Relaxed structures from a DFT study of the reaction Cl* + H* → HCl(g) (recombinative desorption) at neighbouring atoms of two dimers in one row (Si-Cl and Si-H) on otherwise clean Si0.25Ge0.75(001)-2×1

They can include metastable forms and reference structures, such as a clean host or a free molecule. Learned potentials proposed many of the starting structures, and made any amorphous part.

A slab (Ge84H32Si28), relaxed in r2SCAN+rVV10 with the first 64 atoms held:
144
Lattice="15.8444 0 0 0 15.8444 0 0 0 25" pbc="T T F"
H 1.981 0.81 6
H 5.942 0.81 6
H 9.903 0.81 6
H 13.864 0.81 6
H 1.981 3.152 6
H 5.942 3.152 6
H 9.903 3.152 6
H 13.864 3.152 6
H 1.981 4.771 6
H 5.942 4.809 6.032
H 9.903 4.771 6
H 13.864 4.771 6
H 1.981 7.113 6
H 5.942 7.075 6.032
H 9.903 7.113 6
H 13.864 7.113 6
H 1.981 8.732 6
H 5.942 8.732 6
H 9.903 8.732 6
H 13.864 8.77 6.032
H 13.864 11.036 6.032
H 1.981 11.074 6
H 5.942 11.074 6
H 9.903 11.074 6
H 1.981 12.731 6.032
H 5.942 12.731 6.032
H 9.903 12.693 6
H 13.864 12.693 6
H 1.981 14.997 6.032
H 5.942 14.997 6.032
H 9.903 15.035 6
H 13.864 15.035 6
Ge 1.981 1.981 7
Ge 5.942 1.981 7
Ge 9.903 1.981 7
Ge 13.864 1.981 7
Ge 1.981 5.942 7
Si 5.942 5.942 7
Ge 9.903 5.942 7
Ge 13.864 5.942 7
Ge 1.981 9.903 7
Ge 5.942 9.903 7
Ge 9.903 9.903 7
Si 13.864 9.903 7
Si 1.981 13.864 7
Si 5.942 13.864 7
Ge 9.903 13.864 7
Ge 13.864 13.864 7
Ge 0 1.981 8.401
Ge 3.961 1.981 8.401
Si 7.922 1.981 8.401
Ge 11.883 1.981 8.401
Ge 0 5.942 8.401
Si 3.961 5.942 8.401
Ge 7.922 5.942 8.401
Ge 11.883 5.942 8.401
Ge 0 9.903 8.401
Ge 3.961 9.903 8.401
Ge 7.922 9.903 8.401
Si 11.883 9.903 8.401
Ge 0 13.864 8.401
Ge 3.961 13.864 8.401
Si 7.922 13.864 8.401
Ge 11.883 13.864 8.401
Si 7.904 0.003 9.715
Si 11.904 11.857 9.741
Ge 3.99 0 9.818
Ge 11.973 0.002 9.821
Si 15.831 0.003 9.792
Ge 7.844 3.934 9.788
Ge 3.975 3.994 9.786
Ge 11.888 3.961 9.828
Ge 15.762 3.962 9.808
Ge 0.025 7.922 9.826
Ge 3.995 7.894 9.795
Ge 7.917 7.919 9.817
Ge 11.957 7.944 9.784
Ge 3.942 11.881 9.82
Ge 7.881 11.91 9.789
Si 15.818 11.881 9.776
Ge 1.941 3.981 11.107
Ge 9.841 3.953 11.134
Si 2.025 7.964 11.125
Ge 9.954 7.956 11.135
Si 1.917 11.854 11.084
Ge 9.927 11.875 11.098
Si 1.965 15.83 11.066
Ge 9.887 15.803 11.059
Ge 13.844 11.887 11.2
Si 13.937 0.025 11.256
Ge 13.83 3.929 11.337
Ge 5.906 3.962 11.312
Ge 5.962 7.917 11.294
Ge 13.904 7.916 11.297
Ge 5.918 11.9 11.292
Ge 6.008 15.841 11.252
Ge 1.977 1.943 12.443
Si 1.982 9.922 12.416
Ge 1.986 13.848 12.416
Si 9.882 13.857 12.432
Ge 9.88 1.932 12.489
Ge 1.98 5.994 12.492
Ge 9.927 5.952 12.527
Si 9.92 9.919 12.474
Si 13.869 1.925 12.696
Ge 5.951 9.909 12.734
Ge 13.867 9.926 12.717
Ge 13.864 13.893 12.663
Ge 5.908 1.962 12.753
Ge 5.964 5.95 12.776
Ge 13.914 5.937 12.785
Ge 5.964 13.879 12.762
Si 3.828 1.839 14.007
Ge 11.831 1.834 14.022
Ge 0.048 2.089 14.026
Ge 3.834 9.816 14
Ge 11.774 9.788 14.039
Ge 0.134 9.966 14
Ge 8.055 10.02 14.035
Ge 0.08 13.709 14.035
Si 8.078 13.769 13.977
Si 3.86 14.03 13.988
Ge 11.758 14.031 13.97
Ge 7.976 2.059 14.13
Si 0.118 5.828 14.078
Ge 3.885 6.07 14.106
Ge 11.84 6.08 14.125
Ge 8.022 5.851 14.152
Si 0.996 7.87 14.743
Ge 2.976 3.928 14.83
Si 8.946 7.936 14.817
Ge 10.862 11.921 14.788
Ge 2.982 11.959 14.798
Ge 0.983 15.829 14.83
Si 8.928 15.823 14.757
Ge 10.954 3.946 14.865
Si 8.562 11.949 15.474
Ge 3.383 0.001 15.583
Ge 0.586 3.965 15.629
Ge 3.272 7.972 15.649
Ge 11.225 15.835 15.637
Ge 8.568 3.936 15.728
Ge 11.238 7.961 15.688
Ge 0.612 11.842 15.651

A slab (Ge84H32Si28), relaxed in r2SCAN+rVV10 with the first 64 atoms held:
144
Lattice="15.8444 0 0 0 15.8444 0 0 0 25" pbc="T T F"
H 1.981 0.81 6
H 5.942 0.81 6
H 9.903 0.81 6
H 13.864 0.81 6
H 1.981 3.152 6
H 5.942 3.152 6
H 9.903 3.152 6
H 13.864 3.152 6
H 1.981 4.771 6
H 5.942 4.809 6.032
H 9.903 4.771 6
H 13.864 4.771 6
H 1.981 7.113 6
H 5.942 7.075 6.032
H 9.903 7.113 6
H 13.864 7.113 6
H 1.981 8.732 6
H 5.942 8.732 6
H 9.903 8.732 6
H 13.864 8.77 6.032
H 13.864 11.036 6.032
H 1.981 11.074 6
H 5.942 11.074 6
H 9.903 11.074 6
H 1.981 12.731 6.032
H 5.942 12.731 6.032
H 9.903 12.693 6
H 13.864 12.693 6
H 1.981 14.997 6.032
H 5.942 14.997 6.032
H 9.903 15.035 6
H 13.864 15.035 6
Ge 1.981 1.981 7
Ge 5.942 1.981 7
Ge 9.903 1.981 7
Ge 13.864 1.981 7
Ge 1.981 5.942 7
Si 5.942 5.942 7
Ge 9.903 5.942 7
Ge 13.864 5.942 7
Ge 1.981 9.903 7
Ge 5.942 9.903 7
Ge 9.903 9.903 7
Si 13.864 9.903 7
Si 1.981 13.864 7
Si 5.942 13.864 7
Ge 9.903 13.864 7
Ge 13.864 13.864 7
Ge 0 1.981 8.401
Ge 3.961 1.981 8.401
Si 7.922 1.981 8.401
Ge 11.883 1.981 8.401
Ge 0 5.942 8.401
Si 3.961 5.942 8.401
Ge 7.922 5.942 8.401
Ge 11.883 5.942 8.401
Ge 0 9.903 8.401
Ge 3.961 9.903 8.401
Ge 7.922 9.903 8.401
Si 11.883 9.903 8.401
Ge 0 13.864 8.401
Ge 3.961 13.864 8.401
Si 7.922 13.864 8.401
Ge 11.883 13.864 8.401
Si 7.866 0.001 9.722
Si 11.94 11.858 9.737
Ge 3.94 0 9.821
Ge 11.919 0.001 9.831
Si 15.786 0.003 9.793
Ge 7.91 3.935 9.785
Ge 4.041 3.99 9.779
Ge 11.967 3.964 9.812
Ge 15.831 3.958 9.815
Ge 3.946 7.892 9.797
Ge 7.868 7.92 9.82
Ge 11.898 7.948 9.794
Ge 15.82 7.922 9.828
Si 0.005 11.882 9.767
Ge 3.977 11.882 9.821
Ge 7.91 11.91 9.783
Ge 2.033 3.968 11.105
Ge 9.938 3.966 11.101
Si 1.965 7.954 11.127
Si 1.954 11.852 11.073
Ge 9.969 11.884 11.08
Si 1.904 15.822 11.075
Ge 9.825 15.807 11.09
Ge 9.881 7.969 11.156
Ge 13.892 11.889 11.194
Si 13.88 0.031 11.256
Ge 13.904 3.936 11.342
Ge 5.981 3.961 11.309
Ge 5.901 7.914 11.298
Ge 13.842 7.919 11.302
Ge 5.964 11.895 11.294
Ge 5.952 15.838 11.25
Si 1.982 9.923 12.402
Ge 1.985 13.835 12.417
Si 9.881 13.838 12.445
Ge 1.978 1.934 12.452
Ge 9.887 1.975 12.476
Ge 9.931 5.941 12.513
Ge 1.98 5.977 12.487
Si 9.915 9.952 12.475
Si 13.862 1.932 12.703
Ge 5.938 9.904 12.742
Ge 13.861 9.936 12.719
Ge 13.862 13.892 12.655
Ge 5.906 1.962 12.751
Ge 5.953 5.944 12.779
Ge 13.902 5.947 12.797
Ge 5.957 13.877 12.761
Ge 0.047 1.87 14.031
Si 3.839 2.068 14.023
Ge 11.829 2.095 14.037
Ge 0.137 9.79 13.98
Ge 8.045 9.831 14.045
Ge 3.814 10.05 13.996
Ge 11.766 10.053 14.032
Ge 11.766 13.733 13.973
Si 3.852 13.752 13.986
Ge 0.071 14.012 14.039
Si 8.065 13.954 13.991
Ge 7.992 1.835 14.089
Ge 3.878 5.775 14.115
Ge 11.824 5.788 14.133
Si 0.129 6.099 14.055
Ge 8.034 6.074 14.116
Ge 0.959 3.986 14.832
Ge 2.933 7.905 14.829
Ge 10.888 7.922 14.841
Ge 1.01 11.921 14.837
Si 8.938 11.924 14.759
Ge 2.984 15.832 14.791
Ge 10.87 15.834 14.786
Ge 8.911 3.937 14.949
Si 0.627 7.932 15.49
Si 8.569 15.76 15.488
Si 8.591 7.974 15.554
Ge 3.399 11.944 15.615
Ge 11.228 11.919 15.638
Ge 0.609 0.02 15.662
Ge 3.341 3.861 15.65
Ge 11.331 3.905 15.722

A slab (ClGe84H35Si28), relaxed in r2SCAN+rVV10 with the first 64 atoms held:
148
Lattice="15.8444 0 0 0 15.8444 0 0 0 25" pbc="T T F"
H 1.981 0.81 6
H 5.942 0.81 6
H 9.903 0.81 6
H 13.864 0.81 6
H 1.981 3.152 6
H 5.942 3.152 6
H 9.903 3.152 6
H 13.864 3.152 6
H 1.981 4.771 6
H 5.942 4.809 6.032
H 9.903 4.771 6
H 13.864 4.771 6
H 1.981 7.113 6
H 5.942 7.075 6.032
H 9.903 7.113 6
H 13.864 7.113 6
H 1.981 8.732 6
H 5.942 8.732 6
H 9.903 8.732 6
H 13.864 8.77 6.032
H 13.864 11.036 6.032
H 1.981 11.074 6
H 5.942 11.074 6
H 9.903 11.074 6
H 1.981 12.731 6.032
H 5.942 12.731 6.032
H 9.903 12.693 6
H 13.864 12.693 6
H 1.981 14.997 6.032
H 5.942 14.997 6.032
H 9.903 15.035 6
H 13.864 15.035 6
Ge 1.981 1.981 7
Ge 5.942 1.981 7
Ge 9.903 1.981 7
Ge 13.864 1.981 7
Ge 1.981 5.942 7
Si 5.942 5.942 7
Ge 9.903 5.942 7
Ge 13.864 5.942 7
Ge 1.981 9.903 7
Ge 5.942 9.903 7
Ge 9.903 9.903 7
Si 13.864 9.903 7
Si 1.981 13.864 7
Si 5.942 13.864 7
Ge 9.903 13.864 7
Ge 13.864 13.864 7
Ge 0 1.981 8.401
Ge 3.961 1.981 8.401
Si 7.922 1.981 8.401
Ge 11.883 1.981 8.401
Ge 0 5.942 8.401
Si 3.961 5.942 8.401
Ge 7.922 5.942 8.401
Ge 11.883 5.942 8.401
Ge 0 9.903 8.401
Ge 3.961 9.903 8.401
Ge 7.922 9.903 8.401
Si 11.883 9.903 8.401
Ge 0 13.864 8.401
Ge 3.961 13.864 8.401
Si 7.922 13.864 8.401
Ge 11.883 13.864 8.401
Si 7.904 0.004 9.718
Si 11.913 11.857 9.736
Ge 3.983 0.002 9.815
Ge 11.965 0.001 9.827
Si 15.823 0.003 9.795
Ge 7.852 3.934 9.792
Ge 3.98 3.994 9.788
Ge 11.892 3.957 9.824
Ge 15.769 3.961 9.807
Ge 0.021 7.922 9.829
Ge 3.99 7.893 9.795
Ge 7.909 7.919 9.814
Ge 11.94 7.946 9.787
Ge 3.942 11.882 9.819
Ge 7.889 11.91 9.787
Si 15.822 11.883 9.774
Ge 9.854 3.949 11.136
Ge 1.946 3.985 11.108
Si 2.022 7.963 11.129
Ge 9.936 7.95 11.139
Si 1.92 11.854 11.086
Ge 9.941 11.87 11.087
Si 1.96 15.832 11.066
Ge 9.879 15.799 11.075
Ge 6.001 0.008 11.244
Ge 13.852 11.892 11.197
Si 13.929 0.02 11.264
Ge 13.835 3.923 11.33
Ge 5.912 3.97 11.316
Ge 5.955 7.912 11.293
Ge 13.892 7.921 11.293
Ge 5.923 11.898 11.282
Ge 1.977 1.946 12.44
Si 1.985 9.922 12.418
Si 9.906 13.843 12.42
Ge 1.983 13.851 12.418
Ge 9.88 1.933 12.507
Ge 9.889 5.942 12.508
Ge 1.982 5.994 12.501
Si 9.92 9.921 12.452
Si 13.871 1.926 12.7
Ge 5.949 9.911 12.723
Ge 13.876 9.93 12.709
Ge 5.948 13.886 12.737
Ge 13.846 13.89 12.675
Ge 5.906 1.967 12.756
Ge 5.975 5.95 12.788
Ge 13.924 5.934 12.768
Si 8.071 13.851 13.927
Ge 11.837 1.821 14.041
Si 3.824 1.852 14.006
Ge 0.051 2.087 14.025
Ge 3.838 9.822 14
Ge 8.071 9.949 13.98
Ge 11.759 9.931 13.981
Ge 0.138 9.964 14
Ge 0.073 13.706 14.035
Si 3.859 14.04 13.99
Ge 11.727 13.964 13.965
Si 0.116 5.827 14.086
Ge 8.056 5.883 14.125
Ge 11.828 5.974 14.069
Ge 3.892 6.08 14.115
Ge 7.967 2.082 14.152
Si 8.964 0.021 14.765
Ge 2.973 3.943 14.834
Si 0.996 7.868 14.75
Ge 2.988 11.965 14.795
Ge 0.982 15.824 14.827
Ge 10.894 3.897 14.897
Si 8.641 7.954 15.212
Si 8.693 11.946 15.191
Ge 11.135 11.947 15.213
Ge 11.09 7.968 15.286
Ge 3.383 0.012 15.583
Ge 0.582 3.962 15.633
Ge 0.621 11.842 15.65
Ge 11.253 15.799 15.613
Ge 8.517 3.975 15.736
Ge 3.275 7.981 15.655
H 8.122 11.968 16.568
H 11.619 7.99 16.728
H 11.656 11.945 16.659
Cl 7.875 8.054 17.145

A slab (ClGe84H33Si28), relaxed in r2SCAN+rVV10 with the first 64 atoms held:
146
Lattice="15.8444 0 0 0 15.8444 0 0 0 25" pbc="T T F"
H 1.981 0.81 6
H 5.942 0.81 6
H 9.903 0.81 6
H 13.864 0.81 6
H 1.981 3.152 6
H 5.942 3.152 6
H 9.903 3.152 6
H 13.864 3.152 6
H 1.981 4.771 6
H 5.942 4.809 6.032
H 9.903 4.771 6
H 13.864 4.771 6
H 1.981 7.113 6
H 5.942 7.075 6.032
H 9.903 7.113 6
H 13.864 7.113 6
H 1.981 8.732 6
H 5.942 8.732 6
H 9.903 8.732 6
H 13.864 8.77 6.032
H 13.864 11.036 6.032
H 1.981 11.074 6
H 5.942 11.074 6
H 9.903 11.074 6
H 1.981 12.731 6.032
H 5.942 12.731 6.032
H 9.903 12.693 6
H 13.864 12.693 6
H 1.981 14.997 6.032
H 5.942 14.997 6.032
H 9.903 15.035 6
H 13.864 15.035 6
Ge 1.981 1.981 7
Ge 5.942 1.981 7
Ge 9.903 1.981 7
Ge 13.864 1.981 7
Ge 1.981 5.942 7
Si 5.942 5.942 7
Ge 9.903 5.942 7
Ge 13.864 5.942 7
Ge 1.981 9.903 7
Ge 5.942 9.903 7
Ge 9.903 9.903 7
Si 13.864 9.903 7
Si 1.981 13.864 7
Si 5.942 13.864 7
Ge 9.903 13.864 7
Ge 13.864 13.864 7
Ge 0 1.981 8.401
Ge 3.961 1.981 8.401
Si 7.922 1.981 8.401
Ge 11.883 1.981 8.401
Ge 0 5.942 8.401
Si 3.961 5.942 8.401
Ge 7.922 5.942 8.401
Ge 11.883 5.942 8.401
Ge 0 9.903 8.401
Ge 3.961 9.903 8.401
Ge 7.922 9.903 8.401
Si 11.883 9.903 8.401
Ge 0 13.864 8.401
Ge 3.961 13.864 8.401
Si 7.922 13.864 8.401
Ge 11.883 13.864 8.401
Si 7.9 0 9.716
Si 11.913 11.856 9.734
Ge 3.98 0.004 9.811
Ge 11.969 -0.001 9.823
Si 15.829 0.005 9.787
Ge 7.848 3.934 9.793
Ge 3.978 3.996 9.789
Ge 11.886 3.956 9.828
Ge 15.761 3.963 9.81
Ge 0.027 7.92 9.825
Ge 3.996 7.892 9.794
Ge 7.921 7.924 9.828
Ge 11.949 7.948 9.791
Ge 3.942 11.881 9.817
Ge 7.882 11.909 9.786
Si 15.822 11.881 9.773
Ge 9.846 3.947 11.142
Ge 1.941 3.986 11.107
Si 2.027 7.962 11.125
Si 1.92 11.853 11.084
Ge 9.937 11.852 11.082
Si 1.96 15.834 11.064
Ge 9.883 15.798 11.068
Ge 5.994 0.017 11.238
Si 13.937 0.035 11.249
Ge 9.958 7.939 11.165
Ge 13.849 11.882 11.194
Ge 13.826 3.934 11.337
Ge 5.909 3.981 11.318
Ge 5.956 7.908 11.295
Ge 13.906 7.905 11.29
Ge 5.918 11.894 11.285
Ge 1.973 1.947 12.438
Si 1.983 9.921 12.414
Si 9.882 13.824 12.413
Ge 1.981 13.851 12.41
Ge 9.878 1.917 12.508
Ge 9.891 5.927 12.541
Ge 1.977 5.996 12.501
Si 9.903 9.933 12.49
Ge 13.881 13.898 12.64
Si 13.863 1.93 12.696
Ge 5.94 9.904 12.727
Ge 13.876 9.915 12.702
Ge 5.925 13.894 12.724
Ge 5.898 1.976 12.75
Ge 13.888 5.937 12.793
Ge 5.985 5.958 12.803
Si 8.038 13.877 13.912
Ge 11.776 14.04 13.934
Si 3.819 1.856 14.003
Ge 11.829 1.858 14.032
Ge 0.043 2.093 14.021
Ge 11.797 9.723 14.033
Ge 3.831 9.817 14.001
Ge 8.045 9.902 14.009
Ge 0.136 9.957 13.991
Ge 0.081 13.712 14.031
Si 3.848 14.042 13.988
Si 0.103 5.829 14.077
Ge 3.89 6.084 14.112
Ge 11.811 6.1 14.133
Ge 7.951 2.117 14.15
Ge 8.061 5.929 14.15
Si 8.932 0.052 14.746
Si 0.991 7.862 14.747
Ge 2.97 3.948 14.83
Ge 11.07 11.895 14.789
Ge 2.982 11.962 14.788
Ge 0.981 15.835 14.824
Ge 10.925 3.971 14.863
Si 8.65 11.949 15.133
Si 8.745 7.959 15.269
Ge 3.38 0.016 15.582
Ge 0.578 3.968 15.626
Ge 0.611 11.837 15.64
Ge 11.228 15.833 15.618
Ge 8.552 3.998 15.722
Ge 3.266 7.978 15.658
Ge 11.226 7.957 15.727
H 8.306 11.995 16.583
Cl 7.802 8.055 17.137

A slab (ClGe84H33Si28), relaxed in r2SCAN+rVV10 with the first 64 atoms held:
146
Lattice="15.8444 0 0 0 15.8444 0 0 0 25" pbc="T T F"
H 1.981 0.81 6
H 5.942 0.81 6
H 9.903 0.81 6
H 13.864 0.81 6
H 1.981 3.152 6
H 5.942 3.152 6
H 9.903 3.152 6
H 13.864 3.152 6
H 1.981 4.771 6
H 5.942 4.809 6.032
H 9.903 4.771 6
H 13.864 4.771 6
H 1.981 7.113 6
H 5.942 7.075 6.032
H 9.903 7.113 6
H 13.864 7.113 6
H 1.981 8.732 6
H 5.942 8.732 6
H 9.903 8.732 6
H 13.864 8.77 6.032
H 13.864 11.036 6.032
H 1.981 11.074 6
H 5.942 11.074 6
H 9.903 11.074 6
H 1.981 12.731 6.032
H 5.942 12.731 6.032
H 9.903 12.693 6
H 13.864 12.693 6
H 1.981 14.997 6.032
H 5.942 14.997 6.032
H 9.903 15.035 6
H 13.864 15.035 6
Ge 1.981 1.981 7
Ge 5.942 1.981 7
Ge 9.903 1.981 7
Ge 13.864 1.981 7
Ge 1.981 5.942 7
Si 5.942 5.942 7
Ge 9.903 5.942 7
Ge 13.864 5.942 7
Ge 1.981 9.903 7
Ge 5.942 9.903 7
Ge 9.903 9.903 7
Si 13.864 9.903 7
Si 1.981 13.864 7
Si 5.942 13.864 7
Ge 9.903 13.864 7
Ge 13.864 13.864 7
Ge 0 1.981 8.401
Ge 3.961 1.981 8.401
Si 7.922 1.981 8.401
Ge 11.883 1.981 8.401
Ge 0 5.942 8.401
Si 3.961 5.942 8.401
Ge 7.922 5.942 8.401
Ge 11.883 5.942 8.401
Ge 0 9.903 8.401
Ge 3.961 9.903 8.401
Ge 7.922 9.903 8.401
Si 11.883 9.903 8.401
Ge 0 13.864 8.401
Ge 3.961 13.864 8.401
Si 7.922 13.864 8.401
Ge 11.883 13.864 8.401
Si 7.902 0.003 9.716
Si 11.912 11.855 9.739
Ge 3.982 0.003 9.813
Ge 11.963 0 9.827
Si 15.825 0.003 9.793
Ge 7.851 3.935 9.79
Ge 3.981 3.994 9.787
Ge 11.89 3.958 9.824
Ge 15.77 3.961 9.805
Ge 0.022 7.922 9.826
Ge 3.991 7.893 9.794
Ge 7.912 7.92 9.818
Ge 11.937 7.947 9.791
Ge 3.944 11.882 9.819
Ge 7.892 11.908 9.792
Si 15.823 11.883 9.773
Ge 9.852 3.947 11.135
Ge 1.946 3.983 11.106
Si 2.022 7.963 11.126
Si 1.921 11.856 11.084
Ge 9.945 11.86 11.102
Si 1.96 15.832 11.065
Ge 9.877 15.793 11.075
Ge 5.998 0.011 11.241
Ge 9.937 7.952 11.155
Ge 13.853 11.895 11.194
Si 13.931 0.023 11.259
Ge 13.836 3.922 11.325
Ge 5.911 3.971 11.315
Ge 5.954 7.911 11.293
Ge 13.894 7.919 11.289
Ge 5.922 11.9 11.284
Ge 1.977 1.946 12.439
Si 1.985 9.923 12.413
Si 9.904 13.833 12.428
Ge 1.984 13.851 12.416
Ge 9.876 1.928 12.504
Ge 9.878 5.942 12.519
Ge 1.981 5.995 12.497
Si 9.904 9.918 12.489
Si 13.87 1.927 12.696
Ge 5.942 9.911 12.723
Ge 13.886 9.93 12.702
Ge 5.945 13.892 12.735
Ge 13.853 13.894 12.669
Ge 5.906 1.969 12.754
Ge 13.929 5.932 12.761
Ge 5.973 5.95 12.789
Si 8.063 13.855 13.929
Ge 11.835 1.831 14.031
Si 3.825 1.852 14.004
Ge 0.05 2.087 14.022
Ge 3.833 9.823 13.996
Ge 8.045 9.947 14.007
Ge 11.789 9.925 13.997
Ge 0.141 9.966 13.996
Ge 0.075 13.707 14.033
Si 3.858 14.042 13.988
Ge 11.742 13.984 13.962
Si 0.117 5.825 14.081
Ge 8.046 5.886 14.136
Ge 11.842 5.983 14.067
Ge 3.888 6.081 14.109
Ge 7.965 2.089 14.15
Si 0.994 7.867 14.743
Si 8.963 0.026 14.756
Ge 2.973 3.942 14.83
Ge 2.987 11.967 14.793
Ge 0.983 15.825 14.826
Ge 10.902 3.909 14.882
Si 8.644 7.952 15.218
Si 8.686 11.951 15.189
Ge 11.138 11.953 15.193
Ge 11.11 7.964 15.305
Ge 3.383 0.013 15.583
Ge 0.582 3.961 15.63
Ge 0.618 11.842 15.648
Ge 11.251 15.813 15.608
Ge 8.527 3.976 15.739
Ge 3.269 7.98 15.651
H 8.129 11.985 16.571
Cl 7.902 8.037 17.161
